Relaxed structures: Pnma ThSe2(001) on P-3m1 SrMg2As2(0001)

1 cell of ThSe2(001) on 2 of SrMg2As2(0001), with [010] along [11-20]; the film is strained by +0.2% and −0.7% in the plane and +0.4% along its normal. The learned potential PET-MAD placed the film on the substrate, for up to three pairs of terminations. DFT then relaxed up to 6 Å on each side of the interface, with the rest of the substrate held and the rest of the film rigid, and the same atoms of each slab alone.

The interface (12 As, 12 Mg, 20 Se, 6 Sr and 10 Th atoms), relaxed in r2SCAN+rVV10:
60
Lattice="4.402 0 0 0 7.6245 0 0 0 57.6" pbc="T T F"
Mg 2.197 1.274 6.837
Mg 4.398 5.087 6.837
As 4.399 2.544 7.423
As 2.198 6.356 7.423
Sr 0.001 0.004 9.434
Sr 2.202 3.816 9.434
As 2.201 1.271 11.353
As 0 5.083 11.353
Mg 0 2.542 12.159
Mg 2.201 6.354 12.159
Mg 2.201 1.271 14.058
Mg 0 5.083 14.058
As 0 2.542 14.864
As 2.201 6.354 14.864
Sr 0 0 16.803
Sr 2.201 3.812 16.803
As 2.201 1.271 18.741
As 0 5.083 18.741
Mg 0 2.542 19.548
Mg 2.201 6.354 19.548
Mg 2.201 1.271 21.446
Mg 0 5.083 21.446
As 0 2.557 22.248
As 2.201 6.335 22.259
Sr 0.001 0.022 24.115
Sr 2.201 3.796 24.232
As 2.203 1.266 25.897
As 0.002 4.964 26.512
Mg 2.203 6.478 26.787
Mg 0.002 2.232 27.001
Se 2.203 7.008 29.267
Th 0.002 5.129 29.586
Se 0.003 2.142 29.651
Se 2.203 4.196 31.243
Th 2.205 1.323 31.599
Se 0.003 6.838 32.113
Se 0 2.992 33.592
Th 2.202 5.145 33.99
Se 2.202 0.493 34.455
Se 4.401 5.974 35.738
Th 0.001 1.324 36.21
Se 2.201 3.458 36.596
Se 2.202 7.271 38.158
Th 0.002 5.134 38.545
Se 0.001 2.164 39.018
Se 2.204 4.307 40.3
Th 2.203 1.33 40.765
Se 0.003 6.821 41.157
Se 0.002 3.008 42.719
Th 2.202 5.145 43.11
Se 2.202 0.493 43.576
Se 4.401 5.974 44.858
Th 0.001 1.324 45.331
Se 2.199 3.465 45.713
Se 2.211 7.2 47.303
Th 0.015 5.084 47.796
Se 0.004 2.227 48.051
Th 2.201 1.292 49.676
Se 2.215 4.375 49.679
Se 0.002 7.485 50.771

The strained slab of Pnma ThSe2(001) alone (20 Se and 10 Th atoms), relaxed in r2SCAN+rVV10:
30
Lattice="4.402 0 0 0 7.6245 0 0 0 35.84" pbc="T T F"
Se 2.201 6.702 7.003
Th 0.001 5.152 7.946
Se 0.001 2.119 7.951
Se 2.202 4.22 9.543
Th 2.202 1.356 9.798
Se 0.001 6.861 10.318
Se 0 2.998 11.873
Th 2.202 5.144 12.259
Se 2.202 0.491 12.724
Se 4.401 5.973 14.007
Th 0.001 1.323 14.479
Se 2.201 3.456 14.866
Se 2.202 7.27 16.427
Th 0.002 5.132 16.814
Se 0.001 2.162 17.287
Se 2.204 4.305 18.569
Th 2.203 1.328 19.034
Se 0.003 6.82 19.426
Se 0.002 3.007 20.988
Th 2.202 5.144 21.379
Se 2.202 0.491 21.845
Se 4.401 5.973 23.128
Th 0.001 1.323 23.599
Se 2.199 3.463 23.982
Se 2.211 7.199 25.572
Th 0.015 5.082 26.065
Se 0.004 2.226 26.32
Th 2.201 1.29 27.945
Se 2.214 4.374 27.948
Se 0.002 7.483 29.04
